Relaxed surfaces of FeReB4 (Pmma)

Miller indices refer to the conventional cell with roughly a = 7.1 Å, b = 2.9 Å, c = 4.8 Å. A slab's termination, or an adsorbate's site, needn't be the most stable one. Unless it was free, the lattice is the bulk crystal's, which may come from another functional.

A (001) slab (24 B, 6 Fe and 6 Re atoms), relaxed in PBEsol:
36
Lattice="2.8711 0 0 0 7.1371 0 0 0 27.4992" pbc="T T F"
B 0 3.808 7.391
B 0 6.898 7.391
Fe 0 1.784 7.495
B 1.436 0.43 7.986
B 1.436 3.138 7.986
Re 1.436 5.353 8.029
Re 1.436 1.784 9.749
B 1.436 3.988 9.72
B 1.436 6.718 9.72
B 0 0.306 10.516
B 0 3.262 10.516
Fe 0 5.353 10.522
Fe 0 1.784 12.124
B 0 3.881 12.125
B 0 6.824 12.125
B 1.436 0.415 12.908
B 1.436 3.153 12.908
Re 1.436 5.353 12.904
Re 1.436 1.784 14.596
B 1.436 3.984 14.591
B 1.436 6.722 14.591
B 0 0.313 15.374
B 0 3.256 15.374
Fe 0 5.353 15.376
Fe 0 1.784 16.978
B 0 3.875 16.983
B 0 6.831 16.983
B 1.436 0.419 17.779
B 1.436 3.149 17.779
Re 1.436 5.353 17.75
Re 1.436 1.784 19.47
B 1.436 3.999 19.514
B 1.436 6.707 19.514
Fe 0 5.353 20.005
B 0 0.239 20.108
B 0 3.33 20.108

A (011) slab (40 B, 10 Fe and 10 Re atoms), relaxed in PBEsol:
60
Lattice="5.6353 0 0 0 7.1371 0 0 0 25.2605" pbc="T T F"
Re 2.654 1.784 7.361
B 5.529 3.894 7.426
B 2.674 3.985 7.374
B 2.674 6.721 7.374
B 5.529 6.811 7.426
Fe 5.537 1.784 7.533
B 4.11 0.406 8.009
B 4.11 3.163 8.009
B 1.284 0.299 8.05
B 1.284 3.269 8.05
Re 4.123 5.353 8.129
Fe 1.266 5.353 8.179
Re 1.236 1.784 9.745
B 4.09 3.864 9.737
B 1.24 3.971 9.74
B 1.24 6.735 9.74
B 4.09 6.841 9.737
Fe 4.111 1.784 9.77
B 5.471 0.314 10.574
B 2.697 0.419 10.589
B 2.697 3.15 10.589
B 5.471 3.255 10.574
Re 2.7 5.353 10.577
Fe 5.453 5.353 10.573
Fe 2.659 1.784 12.246
Re 5.421 1.784 12.212
B 2.644 3.881 12.213
B 5.423 3.984 12.203
B 5.423 6.722 12.203
B 2.644 6.825 12.213
B 4.022 0.312 13.048
B 4.022 3.256 13.048
Re 1.245 5.353 13.048
Fe 4.008 5.353 13.015
B 1.244 0.415 13.057
B 1.244 3.153 13.057
Fe 1.214 1.784 14.688
Re 3.967 1.784 14.684
B 1.195 3.882 14.687
B 3.97 3.987 14.672
B 3.97 6.719 14.672
B 1.195 6.823 14.687
B 2.577 0.296 15.524
B 5.426 0.402 15.52
B 5.426 3.166 15.52
B 2.577 3.273 15.524
Fe 2.556 5.353 15.491
Re 5.431 5.353 15.516
Re 2.544 1.784 17.132
Fe 5.401 1.784 17.082
B 5.383 3.868 17.211
B 5.383 6.838 17.211
B 2.557 3.975 17.252
B 2.557 6.731 17.252
Fe 1.13 5.353 17.727
B 1.138 0.326 17.835
B 1.138 3.243 17.835
B 3.992 0.416 17.887
B 3.992 3.152 17.887
Re 4.013 5.353 17.9

A (102) slab (40 B, 10 Fe and 10 Re atoms), relaxed in PBEsol:
60
Lattice="2.8711 0 0 0 15.0754 0 0 0 26.5699" pbc="T T F"
B 0 1.007 7.556
B 1.436 1.779 7.775
B 1.436 5.867 8.33
B 0 13.042 8.331
Re 1.436 14.721 8.479
Fe 0 7.181 8.661
B 0 5.193 8.835
Re 1.436 3.591 8.961
Fe 0 11.125 9.078
B 1.436 12.603 9.086
B 0 9.098 9.483
B 1.436 1.495 9.627
B 1.436 9.986 9.999
B 0 2.431 10.15
B 0 6.224 10.447
B 1.436 13.932 10.492
Fe 0 0.415 10.817
Re 1.436 7.919 10.754
Fe 0 4.26 11.197
Re 1.436 11.843 11.207
B 1.436 5.821 11.433
B 0 13.497 11.476
B 0 2.294 11.87
B 1.436 9.754 11.89
B 1.436 3.229 12.364
B 0 10.696 12.421
B 1.436 7.152 12.775
B 0 14.591 12.813
Re 1.436 1.155 13.083
Fe 0 8.716 13.097
Re 1.436 5.084 13.488
Fe 0 12.599 13.474
B 0 6.724 13.758
B 1.436 14.163 13.796
B 0 10.619 14.15
B 1.436 3.011 14.207
B 0 3.946 14.701
B 1.436 11.561 14.681
B 1.436 0.419 15.138
B 0 7.818 15.095
Fe 0 1.98 15.374
Re 1.436 9.472 15.364
Fe 0 5.824 15.754
Re 1.436 13.396 15.816
B 0 0.016 16.124
B 1.436 7.383 16.079
B 0 3.809 16.421
B 1.436 11.329 16.572
B 1.436 4.745 16.944
B 0 12.217 17.088
B 1.436 8.712 17.485
Fe 0 10.19 17.493
Re 1.436 2.648 17.61
B 0 1.046 17.735
Fe 0 14.134 17.91
Re 1.436 6.594 18.092
B 1.436 0.372 18.241
B 0 8.273 18.24
B 1.436 4.46 18.796
B 0 5.232 19.015

A (111) slab (40 B, 10 Fe and 10 Re atoms, net moment 0.3 μB), relaxed in PBEsol with the first 22 atoms held:
60
Lattice="5.6353 0 0 1.4628 7.5526 0 0 0 26.2094" pbc="T T F"
B 1.316 5.693 10.982
B 4.166 5.787 11.035
B 4.104 1.781 11.375
B 1.254 1.887 11.391
B 2.703 0.817 11.929
B 5.488 0.923 11.946
B 1.254 4.47 12.285
B 4.104 4.563 12.338
Re 2.703 2.898 12.649
Fe 5.471 2.907 12.621
Fe 4.121 6.541 13.034
Re 6.889 6.551 13.006
B 5.488 4.885 13.317
B 2.703 4.978 13.37
B 2.641 0.973 13.71
B 5.426 1.079 13.726
B 1.241 0.009 14.264
B 4.026 0.115 14.28
B 5.426 3.662 14.62
B 2.641 3.755 14.673
Re 1.24 2.09 14.984
Fe 4.008 2.099 14.956
B 4.042 5.957 7.671
B 5.526 6.71 7.704
B 1.367 6.006 7.805
Re 5.576 4.502 8.036
B 1.348 2.714 8.079
Fe 2.653 4.522 8.202
Re 2.631 0.572 8.359
Fe 5.484 0.467 8.526
B 2.731 6.504 8.623
B 5.474 2.519 8.962
B 2.747 2.655 9.069
B 4.107 1.572 9.569
B 1.242 1.719 9.635
B 5.57 5.362 9.947
B 2.717 5.281 10
Fe 1.286 3.699 10.335
Re 4.164 3.69 10.309
Re 2.71 7.355 10.671
Fe 5.567 7.342 10.771
Fe 2.669 5.732 15.336
Re 5.42 5.748 15.351
B 4.019 4.067 15.691
B 1.235 4.155 15.687
B 1.193 0.16 16.015
B 4.005 0.304 16.065
B 6.849 6.747 16.588
B 4.097 6.936 16.649
Fe 2.588 1.384 17.124
B 1.209 2.941 17.093
B 4.025 2.87 17.18
Re 5.485 1.247 17.342
Fe 1.19 4.938 17.553
Re 4.048 5.013 17.664
B 2.586 3.44 17.864
B 5.466 3.47 17.937
B 3.168 7.32 18.137
B 1.393 6.914 18.34
B 2.513 5.825 18.784
